Relaxed structures from a DFT study of an O vacancy holding one H in amorphous Ga-Zn oxide (Ga:Zn = 2:1)

They can include metastable forms and reference structures, such as a clean host or a free molecule. Learned potentials proposed many of the starting structures, and made any amorphous part.

A periodic cell (Ga48HO95Zn24, charge +1), relaxed in r2SCAN:
168
Lattice="12.835 0 0 0 12.835 0 0 0 12.835" pbc="T T T"
Ga 4.875 2.272 0.004
O 1.264 12.776 0.015
Ga 9.083 8.048 0.087
Ga 10.977 3.209 0.301
O 1.424 9.951 0.251
O 3.789 8.273 0.377
O 9.031 0.283 0.49
O 6.631 2.509 0.495
O 11.657 12.177 0.546
O 2.977 5.502 0.647
Ga 8.175 11.428 0.559
Ga 1.916 1.451 0.763
O 10.816 7.349 0.85
O 9.145 9.87 0.771
Ga 3.276 9.96 0.846
O 5.642 5.948 0.903
O 0.676 7.054 1.017
Ga 0.325 11.209 1.118
O 3.658 1.686 1.226
Ga 7.666 1.264 1.427
Ga 4.084 6.859 1.503
O 8.519 6.961 1.532
O 6.699 12.444 1.458
Zn 10.714 0.375 1.945
O 12.03 9.828 1.899
O 11.06 2.558 2.04
Zn 1.59 5.564 1.951
Ga 6.868 6.587 2.11
Ga 0.084 8.25 2.267
Ga 10.248 10.009 2.274
O 1.032 1.674 2.436
Ga 10.137 6.938 2.607
O 5.544 7.823 2.582
O 3.704 10.571 2.553
O 0.054 4.756 2.696
O 8.17 2.256 2.837
O 1.106 11.641 2.772
Ga 12.659 2.987 2.937
O 4.992 3.86 2.866
O 9.753 11.678 2.863
Zn 5.172 11.956 2.861
Zn 3.782 2.327 3.065
O 3.143 6.336 3.099
Zn 9.644 3.423 3.243
O 1.583 8.674 3.261
Zn 6.76 3.507 3.401
O 11.859 7.318 3.445
O 9.589 8.666 3.369
O 7.276 5.445 3.509
O 10.238 5.293 3.554
Ga 0.564 0.298 3.684
O 4.816 0.817 3.657
Ga 2.195 10.359 3.651
O 11.57 0.517 3.825
Ga 4.05 4.942 3.98
Ga 5.67 8.982 3.972
O 6.222 10.739 3.98
O 2.719 3.612 4.136
Ga 12.133 5.709 4.3
Zn 2.061 7.299 4.538
Ga 10.153 12.062 4.641
O 12.596 3.029 4.8
O 7.079 8.049 4.892
Ga 8.725 8.932 4.977
O 1 5.662 5.134
Ga 6.758 6.185 5.11
O 6.666 2.78 5.23
O 9.645 3.155 5.225
O 4.318 9 5.186
O 1.279 0.578 5.324
Ga 5.465 1.327 5.281
Ga 1.361 3.818 5.334
O 4.959 5.856 5.329
O 8.704 10.772 5.304
O 2.137 10.611 5.418
Zn 11.19 1.92 5.646
Zn 9.651 5.063 5.566
Ga 6.984 11.335 5.578
O 9.498 0.648 5.704
Ga 8.225 2.044 5.889
O 11.336 11.418 5.904
O 6.84 0.288 5.983
O 11.321 5.814 6.051
Ga 3.915 10.513 6.22
O 4.215 12.34 6.172
Ga 2.834 0.702 6.324
O 4.066 2.1 6.259
O 7.956 5.547 6.341
O 2.465 7.357 6.429
Zn 4.38 7.48 6.416
O 9.561 8.395 6.469
O 12.58 8.585 6.617
Zn 0.108 12.435 6.664
Zn 11.016 9.705 6.799
Zn 1.462 9.308 6.885
O 5.949 10.595 6.999
O 1.849 3.908 7.093
Ga 1.944 5.786 7.318
Ga 11.991 7 7.295
O 11.643 0.998 7.425
Zn 10.034 12.544 7.384
O 8.148 2.825 7.697
Zn 5.625 12.433 7.749
O 3.063 10.087 7.813
O 1.915 0.512 7.921
Zn 4.731 2.969 7.862
Ga 7.503 4.603 7.905
Zn 9.006 7.275 7.857
O 5.54 7.463 7.923
O 0.505 11.066 8.034
O 5.71 4.554 8.313
O 0.491 6.278 8.364
Zn 5.997 9.262 8.44
O 8.29 12.547 8.428
O 10.479 10.847 8.528
O 5.958 1.325 8.629
Zn 1.785 2.525 8.585
O 10.815 7.556 8.614
Ga 2.29 11.597 8.665
O 3.021 5.97 8.832
O 8.253 5.94 8.942
Ga 4.843 6.087 8.946
Ga 7.915 1.473 9.016
Ga 11.656 1.46 9.226
O 4.136 12.215 9.261
O 3.526 2.528 9.365
Ga 12.119 11.041 9.396
O 7.732 9.682 9.464
Ga 8.861 11.145 9.526
O 0.127 2.702 9.611
O 9.925 1.546 9.738
Ga 4.536 1.104 9.867
Ga 1.392 6.486 10.015
O 12.203 12.706 10.236
Ga 11.287 7.977 10.299
O 5.155 9.374 10.346
O 1.987 10.964 10.405
O 12.27 9.611 10.577
Zn 8.173 6.586 10.719
O 2.165 8.051 10.668
Zn 3.944 10.896 10.699
O 7.577 1.774 10.807
O 4.985 6.433 10.757
O 1.545 4.846 10.876
H 9.402 11.65 10.925
O 12.574 6.914 11.042
Ga 6.85 9.451 11.116
O 9.765 7.664 11.227
Ga 1.219 9.515 11.235
Ga 0.278 3.469 11.304
Zn 4.016 8.023 11.277
Zn 9.39 1.089 11.512
O 4.871 0.898 11.641
O 7.377 4.935 11.551
Ga 7.698 3.212 11.905
O 4.574 3.832 11.899
Ga 12.49 0.272 12.006
Ga 5.675 5.361 12.036
O 7.367 7.953 12.005
O 7.073 11.065 11.981
O 11.951 2.029 12.064
Ga 2.813 4.365 12.108
O 1.688 2.904 12.483
O 11.977 4.588 12.469
O 4.12 11.087 12.581
Zn 5.6 12.226 12.578
O 9.299 2.878 12.672
Ga 12.166 6.44 12.775

A periodic cell (Ga48HO95Zn24, charge +1), relaxed in HSE06:
168
Lattice="12.835 0 0 0 12.835 0 0 0 12.835" pbc="T T T"
O 1.264 12.788 0.019
Ga 9.079 8.057 0.086
O 1.422 9.964 0.241
Ga 10.983 3.204 0.296
O 3.786 8.281 0.387
O 9.025 0.281 0.489
O 6.632 2.497 0.481
Ga 8.173 11.432 0.547
O 11.668 12.187 0.545
O 2.973 5.516 0.648
Ga 1.915 1.458 0.765
O 10.799 7.333 0.846
O 9.14 9.877 0.775
Ga 3.271 9.97 0.837
O 5.639 5.962 0.902
O 0.654 7.053 1.02
Ga 0.318 11.205 1.117
O 3.655 1.702 1.216
Ga 7.664 1.26 1.42
Ga 4.083 6.866 1.506
O 8.509 6.984 1.536
O 6.701 12.443 1.454
O 12.018 9.822 1.881
Zn 10.72 0.367 1.951
O 11.072 2.564 2.035
Zn 1.585 5.582 1.957
Ga 6.864 6.594 2.109
Ga 0.071 8.251 2.265
Ga 10.243 10.008 2.275
O 1.034 1.671 2.439
O 3.675 10.587 2.54
Ga 10.126 6.941 2.602
O 5.546 7.826 2.586
O 0.053 4.749 2.694
O 8.172 2.27 2.81
O 1.077 11.633 2.777
Ga 12.666 2.985 2.939
O 4.996 3.864 2.869
O 9.772 11.674 2.873
Zn 5.166 11.952 2.871
Zn 3.792 2.333 3.06
O 3.152 6.338 3.099
Zn 9.655 3.417 3.237
O 1.564 8.671 3.263
Zn 6.765 3.512 3.396
O 11.845 7.322 3.433
O 9.591 8.669 3.372
O 7.278 5.45 3.499
O 10.235 5.299 3.55
Ga 2.178 10.355 3.639
Ga 0.56 0.301 3.685
O 4.809 0.815 3.663
O 11.571 0.523 3.833
Ga 4.058 4.946 3.977
Ga 5.678 8.971 3.982
O 6.21 10.729 3.984
O 2.734 3.621 4.154
Ga 12.12 5.718 4.286
Zn 2.054 7.292 4.537
Ga 10.139 12.064 4.65
O 12.622 3.014 4.798
O 7.091 8.043 4.887
Ga 8.729 8.935 4.978
O 0.98 5.67 5.102
Ga 6.774 6.181 5.101
O 6.682 2.759 5.215
O 9.657 3.151 5.22
O 4.333 8.99 5.197
O 1.288 0.544 5.319
Ga 5.472 1.323 5.277
Ga 1.362 3.847 5.325
O 4.979 5.853 5.317
O 8.687 10.772 5.292
O 2.144 10.58 5.405
Zn 11.199 1.918 5.642
Zn 9.663 5.055 5.568
Ga 6.969 11.325 5.581
O 9.486 0.65 5.704
Ga 8.236 2.054 5.891
O 11.316 11.426 5.914
O 6.821 0.271 5.989
O 11.324 5.823 6.049
Ga 3.908 10.499 6.217
O 4.202 12.321 6.165
Ga 2.838 0.692 6.316
O 4.079 2.078 6.267
O 7.961 5.538 6.335
O 2.472 7.324 6.428
Zn 4.387 7.461 6.411
O 9.554 8.407 6.473
O 12.578 8.582 6.638
Zn 0.102 12.441 6.671
Zn 11.017 9.705 6.807
Zn 1.459 9.311 6.881
O 5.944 10.589 7.002
O 1.848 3.924 7.084
Ga 1.961 5.783 7.349
Ga 12.001 6.993 7.3
O 11.645 1.005 7.429
Zn 10.038 12.548 7.385
O 8.14 2.828 7.694
Zn 5.604 12.436 7.734
O 3.051 10.093 7.809
O 1.921 0.512 7.911
Zn 4.748 2.956 7.873
Ga 7.504 4.61 7.903
Zn 9.023 7.277 7.865
O 5.529 7.459 7.934
O 0.498 11.077 8.041
O 5.714 4.559 8.307
O 0.501 6.282 8.373
Zn 5.994 9.258 8.444
O 8.307 12.557 8.437
O 10.482 10.848 8.542
O 5.96 1.317 8.637
Zn 1.789 2.526 8.578
O 10.826 7.542 8.62
Ga 2.285 11.601 8.66
O 8.255 5.938 8.941
O 3.027 5.968 8.855
Ga 7.916 1.476 9.011
Ga 4.848 6.083 8.957
Ga 11.66 1.467 9.229
O 4.128 12.218 9.258
O 3.53 2.515 9.361
Ga 12.119 11.047 9.404
O 7.73 9.692 9.465
Ga 8.861 11.148 9.523
O 0.132 2.701 9.616
O 9.933 1.556 9.731
Ga 4.536 1.096 9.867
Ga 1.388 6.487 10.031
O 12.199 12.709 10.242
Ga 11.288 7.977 10.301
O 5.157 9.37 10.353
O 1.982 10.958 10.395
O 12.274 9.608 10.57
Zn 8.189 6.569 10.729
O 2.16 8.05 10.68
Zn 3.938 10.889 10.685
O 7.589 1.795 10.795
O 4.99 6.426 10.765
O 1.544 4.85 10.89
H 9.399 11.64 10.933
O 12.57 6.917 11.049
Ga 6.851 9.455 11.112
O 9.772 7.664 11.232
Ga 1.216 9.517 11.231
Ga 0.279 3.473 11.306
Zn 4.018 8.015 11.285
Zn 9.387 1.102 11.503
O 4.881 0.899 11.636
O 7.371 4.933 11.566
Ga 7.705 3.214 11.91
O 4.563 3.838 11.915
Ga 12.5 0.278 12.006
Ga 5.671 5.358 12.045
O 7.38 7.963 11.996
O 7.074 11.064 11.978
O 11.958 2.03 12.063
Ga 2.805 4.37 12.125
O 1.681 2.913 12.493
O 11.969 4.587 12.462
O 4.12 11.082 12.568
Zn 5.598 12.219 12.578
O 9.308 2.884 12.665
Ga 4.876 2.271 12.829
Ga 12.153 6.436 12.774

A periodic cell (Ga48HO95Zn24, net moment 1 μB), relaxed in r2SCAN:
168
Lattice="12.835 0 0 0 12.835 0 0 0 12.835" pbc="T T T"
Ga 4.956 2.163 0.057
Ga 9.168 8.053 0.078
O 1.258 12.763 0.051
Ga 11.022 3.189 0.27
O 1.439 9.976 0.251
O 3.753 8.258 0.388
O 6.712 2.526 0.491
O 9.395 9.906 0.586
O 11.631 12.18 0.561
O 8.983 0.289 0.735
O 2.997 5.455 0.688
Ga 1.913 1.449 0.779
O 5.656 5.985 0.884
O 10.862 7.305 0.895
Ga 3.287 9.965 0.857
O 0.708 7.058 1.056
Ga 0.301 11.197 1.14
O 3.645 1.707 1.239
Ga 7.558 1.165 1.536
Ga 4.081 6.852 1.505
O 8.536 7.007 1.525
O 6.206 12.79 1.536
O 12.027 9.815 1.904
Zn 10.609 0.385 2.007
O 11.03 2.62 2.018
Zn 1.602 5.556 1.981
Ga 6.875 6.645 2.086
Ga 0.056 8.237 2.296
Ga 10.23 10.05 2.266
O 1.01 1.709 2.432
Ga 10.131 6.948 2.638
O 5.543 7.86 2.575
O 3.634 10.589 2.569
O 0.041 4.785 2.712
O 8.156 2.278 2.846
O 1.049 11.662 2.798
Ga 12.626 3.012 2.94
O 4.985 3.853 2.863
Zn 5.041 12.034 2.897
O 9.829 11.664 2.986
Zn 3.751 2.337 3.075
O 3.149 6.36 3.113
Zn 9.623 3.438 3.263
O 1.545 8.684 3.296
O 9.555 8.693 3.35
Zn 6.765 3.54 3.382
O 7.26 5.482 3.472
O 11.837 7.329 3.501
O 10.216 5.304 3.593
Ga 0.525 0.339 3.685
Ga 2.134 10.378 3.672
O 11.549 0.655 3.854
O 4.527 0.79 3.862
Ga 4.055 4.951 3.97
Ga 5.664 9.019 3.97
O 6.147 10.794 4.01
O 2.709 3.649 4.138
Ga 12.117 5.706 4.338
Zn 2.044 7.315 4.552
O 12.585 3.098 4.801
Ga 10.134 12.028 4.767
O 7.072 8.07 4.894
Ga 8.729 8.94 4.993
Ga 6.76 6.199 5.088
O 6.657 2.781 5.203
O 9.65 3.13 5.242
O 0.994 5.685 5.165
O 4.306 8.987 5.185
O 1.293 0.584 5.308
Ga 5.429 1.374 5.326
Ga 1.361 3.838 5.338
O 4.963 5.85 5.318
O 2.117 10.609 5.447
O 8.671 10.777 5.354
Zn 11.225 1.894 5.614
Zn 9.642 5.053 5.625
Ga 6.951 11.357 5.592
O 11.51 11.292 5.696
O 9.509 0.62 5.853
Ga 8.214 2.047 5.889
O 6.815 0.316 5.992
O 11.314 5.793 6.095
Ga 3.897 10.493 6.222
Ga 2.831 0.699 6.314
O 4.04 2.123 6.335
O 7.905 5.469 6.296
O 4.193 12.314 6.269
O 2.444 7.377 6.448
Zn 4.358 7.446 6.388
O 9.568 8.41 6.49
O 12.581 8.557 6.649
Zn 0.125 12.327 6.57
Zn 11.048 9.726 6.712
Zn 1.466 9.279 6.923
O 5.941 10.573 7.009
O 1.836 3.93 7.098
O 11.825 0.984 7.327
Ga 1.879 5.812 7.317
Ga 11.917 7.011 7.34
Zn 9.979 0.038 7.691
O 8.068 2.816 7.702
O 3.086 10.059 7.837
Zn 5.569 12.384 7.793
O 1.958 0.52 7.948
Zn 4.699 2.979 7.932
Ga 7.488 4.654 7.914
O 5.486 7.405 7.911
O 0.544 11.043 8.026
Zn 8.871 7.649 8.112
O 5.703 4.542 8.373
O 0.453 6.301 8.405
Zn 5.896 9.203 8.397
O 10.507 10.976 8.43
Zn 1.841 2.532 8.547
O 8.102 12.461 8.506
O 5.843 1.327 8.63
O 10.784 7.638 8.662
Ga 2.314 11.592 8.672
O 2.987 5.963 8.827
Ga 7.705 1.435 8.946
O 8.218 6.02 8.921
Ga 4.807 6.062 8.974
Ga 11.869 1.433 9.128
O 7.805 9.311 9.239
Ga 8.811 10.929 9.344
O 4.138 12.198 9.3
O 10.064 1.357 9.37
Ga 12.134 11.042 9.363
O 3.509 2.544 9.468
O 0.195 2.755 9.585
Ga 4.477 1.084 9.94
Ga 1.436 6.491 10.033
O 12.326 12.7 10.213
Ga 11.334 7.972 10.337
O 5.239 9.374 10.332
O 2.028 10.963 10.421
O 12.283 9.633 10.577
O 7.698 1.754 10.734
O 2.215 8.072 10.661
Zn 3.984 10.887 10.73
O 4.952 6.389 10.792
Zn 8.213 6.511 10.751
O 1.597 4.863 10.919
Ga 6.965 9.416 11.029
O 12.643 6.947 11.086
Zn 9.567 1.18 11.236
Ga 1.244 9.521 11.239
Ga 0.331 3.477 11.295
O 9.847 7.52 11.269
Zn 4.07 8.038 11.304
H 9.83 12.248 11.374
O 7.384 4.887 11.553
O 4.97 0.817 11.661
O 7.287 11.078 11.835
Ga 7.734 3.156 11.901
Ga 12.497 0.248 12.013
O 11.99 2.012 12.011
O 4.611 3.756 11.957
O 7.449 7.961 11.986
Ga 2.86 4.317 12.14
Ga 5.682 5.298 12.05
O 9.459 2.868 12.34
O 1.705 2.877 12.472
O 12.037 4.577 12.471
O 4.272 10.976 12.589
Ga 8.941 11.523 12.582
Zn 5.791 12.101 12.63
Ga 12.213 6.423 12.804

A periodic cell (Ga48HO95Zn24, net moment 1 μB), relaxed in HSE06:
168
Lattice="12.835 0 0 0 12.835 0 0 0 12.835" pbc="T T T"
Ga 4.954 2.162 0.046
Ga 9.166 8.061 0.076
O 1.256 12.777 0.051
O 1.435 9.987 0.24
Ga 11.027 3.184 0.262
O 3.755 8.267 0.398
O 6.71 2.511 0.472
O 9.398 9.909 0.589
O 11.641 12.184 0.556
O 2.997 5.469 0.69
O 8.973 0.263 0.78
Ga 1.913 1.456 0.778
Ga 3.281 9.974 0.848
O 5.655 5.997 0.883
O 10.847 7.288 0.892
O 0.686 7.053 1.054
Ga 0.293 11.193 1.136
O 3.643 1.725 1.228
Ga 7.552 1.165 1.536
Ga 4.083 6.859 1.507
O 8.529 7.028 1.528
O 6.197 12.796 1.539
O 12.02 9.807 1.888
Zn 10.611 0.364 2.018
O 11.046 2.639 2.011
Zn 1.6 5.574 1.986
Ga 6.874 6.651 2.084
Ga 0.047 8.235 2.291
Ga 10.229 10.04 2.27
O 1.02 1.711 2.433
Ga 10.122 6.947 2.633
O 5.547 7.862 2.578
O 3.609 10.601 2.557
O 0.048 4.779 2.718
O 8.154 2.3 2.82
O 1.027 11.655 2.796
Ga 12.634 3.009 2.943
O 4.987 3.858 2.868
Zn 5.036 12.034 2.902
O 9.849 11.646 3.007
Zn 3.757 2.344 3.072
O 3.159 6.363 3.114
Zn 9.638 3.431 3.255
O 1.53 8.68 3.292
Zn 6.767 3.546 3.382
O 9.555 8.69 3.356
O 7.262 5.488 3.465
O 11.826 7.331 3.487
O 10.216 5.31 3.592
Ga 0.527 0.342 3.677
Ga 2.117 10.373 3.657
O 11.559 0.669 3.843
O 4.529 0.796 3.864
Ga 4.061 4.956 3.968
Ga 5.669 9.009 3.976
O 6.136 10.783 4.012
O 2.724 3.66 4.155
Ga 12.108 5.716 4.326
Zn 2.04 7.312 4.55
O 12.612 3.084 4.801
Ga 10.101 12.009 4.788
O 7.079 8.063 4.892
Ga 8.728 8.938 4.995
O 0.977 5.697 5.141
Ga 6.772 6.196 5.082
O 6.673 2.754 5.191
O 9.662 3.122 5.237
O 4.32 8.977 5.193
O 1.301 0.543 5.297
Ga 5.435 1.367 5.324
Ga 1.362 3.869 5.33
O 4.98 5.849 5.309
O 8.643 10.77 5.348
O 2.117 10.572 5.431
Zn 11.237 1.884 5.602
Zn 9.653 5.042 5.624
Ga 6.926 11.345 5.597
O 11.485 11.292 5.704
O 9.496 0.617 5.854
Ga 8.228 2.055 5.892
O 6.792 0.294 6.006
O 11.318 5.799 6.091
Ga 3.883 10.478 6.217
Ga 2.831 0.691 6.305
O 4.049 2.102 6.341
O 7.91 5.459 6.29
O 4.173 12.294 6.252
O 2.452 7.352 6.447
Zn 4.366 7.432 6.385
O 9.56 8.42 6.495
Zn 0.112 12.321 6.563
O 12.578 8.551 6.673
Zn 11.049 9.721 6.724
Zn 1.462 9.276 6.921
O 5.928 10.567 7.015
O 1.844 3.948 7.088
O 11.835 0.987 7.321
Ga 1.897 5.813 7.345
Ga 11.925 6.997 7.347
Zn 9.985 0.054 7.704
O 8.057 2.817 7.697
O 3.072 10.065 7.832
Zn 5.534 12.386 7.774
O 1.966 0.523 7.94
Zn 4.709 2.972 7.937
Ga 7.489 4.66 7.912
O 5.475 7.405 7.923
O 0.537 11.054 8.029
Zn 8.881 7.653 8.123
O 5.706 4.548 8.364
O 0.464 6.301 8.414
Zn 5.9 9.2 8.407
O 10.51 10.984 8.446
Zn 1.849 2.539 8.538
O 8.126 12.478 8.527
O 5.835 1.317 8.632
O 10.792 7.619 8.667
Ga 2.304 11.596 8.665
O 2.994 5.965 8.848
Ga 7.684 1.436 8.935
O 8.22 6.016 8.922
Ga 4.814 6.061 8.985
Ga 11.892 1.436 9.119
O 7.805 9.326 9.245
O 10.094 1.387 9.349
O 4.125 12.201 9.295
Ga 8.821 10.94 9.363
Ga 12.135 11.049 9.369
O 3.515 2.538 9.463
O 0.21 2.755 9.588
Ga 4.47 1.077 9.937
Ga 1.435 6.493 10.047
O 12.325 12.705 10.217
Ga 11.335 7.971 10.337
O 5.244 9.374 10.344
O 2.022 10.957 10.407
O 12.288 9.629 10.566
O 7.711 1.785 10.71
O 2.213 8.071 10.674
Zn 3.977 10.881 10.716
O 4.965 6.384 10.798
Zn 8.229 6.496 10.759
O 1.598 4.868 10.932
Ga 6.972 9.425 11.029
O 12.641 6.951 11.09
Zn 9.575 1.203 11.194
Ga 1.243 9.522 11.234
Ga 0.334 3.482 11.295
O 9.857 7.519 11.274
Zn 4.076 8.03 11.313
H 9.826 12.269 11.392
O 7.385 4.884 11.573
O 4.971 0.82 11.652
O 7.288 11.078 11.848
Ga 7.743 3.155 11.905
Ga 12.502 0.255 12.013
O 11.999 2.016 12.007
O 4.602 3.764 11.97
O 7.464 7.97 11.976
Ga 5.682 5.294 12.059
Ga 2.854 4.324 12.157
O 9.46 2.851 12.351
O 1.698 2.89 12.483
O 12.024 4.578 12.456
O 4.26 10.978 12.576
Ga 8.933 11.528 12.597
Zn 5.78 12.097 12.639
Ga 12.198 6.419 12.799

A periodic cell (Ga48HO95Zn24, charge -1), relaxed in r2SCAN:
168
Lattice="12.835 0 0 0 12.835 0 0 0 12.835" pbc="T T T"
O 1.15 12.826 0.011
Ga 4.994 2.158 0.051
O 9.293 4.131 0.087
Ga 9.117 7.916 0.081
O 1.463 10.037 0.236
Ga 10.776 3.2 0.356
O 3.747 8.287 0.373
O 9.345 9.763 0.521
O 6.699 2.639 0.559
O 2.951 5.5 0.618
O 11.586 12.198 0.606
O 9.318 1.305 0.759
Ga 1.907 1.437 0.792
O 5.633 5.949 0.828
Ga 3.321 10.015 0.831
O 10.817 7.247 0.905
O 0.655 7.115 1.003
Ga 0.291 11.243 1.123
O 3.66 1.663 1.222
Ga 4.078 6.854 1.47
O 6.53 12.745 1.464
Ga 7.653 1.353 1.594
O 8.486 7.026 1.604
Zn 1.575 5.644 1.921
O 12.003 9.848 1.862
Zn 10.616 0.493 2.008
O 11.095 2.724 2.127
Ga 6.839 6.539 2.083
Ga 10.183 10.098 2.164
Ga 0.039 8.278 2.277
O 1.03 1.724 2.458
O 3.681 10.642 2.542
O 5.518 7.799 2.56
Ga 10.128 6.963 2.657
O 0.115 4.869 2.809
O 1.064 11.697 2.781
Zn 5.216 12.07 2.802
Ga 12.694 3.093 2.941
O 4.974 3.901 2.871
O 9.772 11.723 2.892
Zn 3.81 2.333 3.071
O 8.105 2.312 3.074
O 3.115 6.37 3.086
Zn 9.616 3.485 3.276
O 1.554 8.721 3.256
O 9.593 8.745 3.322
O 7.233 5.447 3.514
O 11.863 7.365 3.514
Zn 6.681 3.511 3.576
O 10.226 5.353 3.645
Ga 2.172 10.413 3.64
Ga 0.52 0.359 3.703
O 4.847 0.88 3.728
O 11.532 0.609 3.883
Ga 5.654 9 3.924
Ga 4.006 4.967 3.97
O 6.189 10.765 3.951
O 2.724 3.609 4.173
Ga 12.141 5.754 4.382
Zn 2.037 7.351 4.532
Ga 10.149 12.073 4.684
O 12.617 3.072 4.806
O 7.069 8.081 4.862
Ga 8.731 8.953 4.943
Ga 6.732 6.22 5.102
O 4.304 9.016 5.15
O 1.297 0.588 5.328
O 9.687 3.17 5.299
O 1.034 5.663 5.259
O 4.924 5.885 5.299
O 8.684 10.787 5.318
Ga 5.437 1.241 5.415
O 6.622 2.736 5.394
Ga 1.379 3.781 5.386
O 2.118 10.619 5.421
Zn 11.237 1.918 5.638
Zn 9.632 5.101 5.638
Ga 6.945 11.318 5.556
O 11.465 11.338 5.719
O 9.485 0.625 5.842
Ga 8.258 2.114 5.966
O 6.831 0.223 6.129
O 11.314 5.836 6.113
O 4.212 12.362 6.065
Ga 3.933 10.555 6.185
O 7.88 5.483 6.299
Ga 2.836 0.687 6.356
O 4.052 2.095 6.362
O 2.404 7.438 6.434
Zn 4.313 7.473 6.362
O 9.547 8.404 6.453
O 12.573 8.587 6.613
Zn 0.134 12.332 6.596
Zn 11.025 9.726 6.657
Zn 1.472 9.308 6.878
O 5.914 10.554 6.974
O 1.789 3.893 7.157
O 11.86 1 7.332
Ga 1.8 5.821 7.257
Ga 11.886 7.072 7.349
Zn 10.006 12.757 7.582
O 8.169 2.87 7.782
O 3.114 10.093 7.794
Zn 4.797 2.914 7.943
Ga 7.489 4.651 7.93
O 5.446 7.37 7.88
O 1.988 0.473 7.982
Zn 5.994 12.35 7.984
Zn 8.848 7.638 8.083
O 0.536 11.038 8.062
O 5.686 4.556 8.325
Zn 5.775 9.185 8.34
O 0.396 6.306 8.383
O 10.465 10.936 8.381
Zn 1.824 2.519 8.639
O 10.768 7.759 8.656
Ga 2.358 11.578 8.681
O 7.935 12.283 8.733
O 6.086 1.407 8.794
O 2.914 5.97 8.774
Ga 4.734 6.031 8.936
O 8.291 5.996 8.891
Ga 11.724 1.409 9.147
Ga 8.002 1.499 9.14
O 9.913 1.13 9.186
O 7.727 9.203 9.172
Ga 8.782 10.748 9.266
O 4.298 12.181 9.265
O 3.561 2.452 9.441
Ga 12.087 11.032 9.361
O 0.12 2.666 9.653
Ga 4.62 1.062 9.946
Ga 1.364 6.441 10.015
O 12.176 12.682 10.248
O 5.123 9.249 10.271
Ga 11.31 7.958 10.359
O 2.115 10.959 10.422
O 2.106 8.047 10.65
O 12.278 9.631 10.587
H 9.548 10.303 10.661
Zn 4.082 10.902 10.729
O 4.798 6.329 10.765
Zn 8.252 6.337 10.755
O 8.103 1.937 10.948
O 1.534 4.789 10.867
Ga 6.84 9.156 10.957
O 12.564 6.85 11.068
Ga 1.245 9.558 11.234
O 7.181 4.773 11.26
O 9.819 7.46 11.258
Zn 3.938 7.97 11.286
Ga 0.202 3.451 11.36
O 5.152 0.807 11.668
O 7.188 10.808 11.669
Zn 9.193 0.596 11.77
Ga 12.334 0.321 12.042
O 11.691 2.051 11.992
O 4.513 3.71 11.965
Ga 5.601 5.244 11.986
O 7.397 7.763 11.95
Ga 7.909 3.336 12.117
Ga 2.776 4.288 12.128
Ga 8.994 11.15 12.141
O 1.621 2.851 12.493
O 12.079 4.508 12.615
O 4.333 11.041 12.595
Zn 5.966 12.045 12.598
Ga 12.153 6.355 12.812
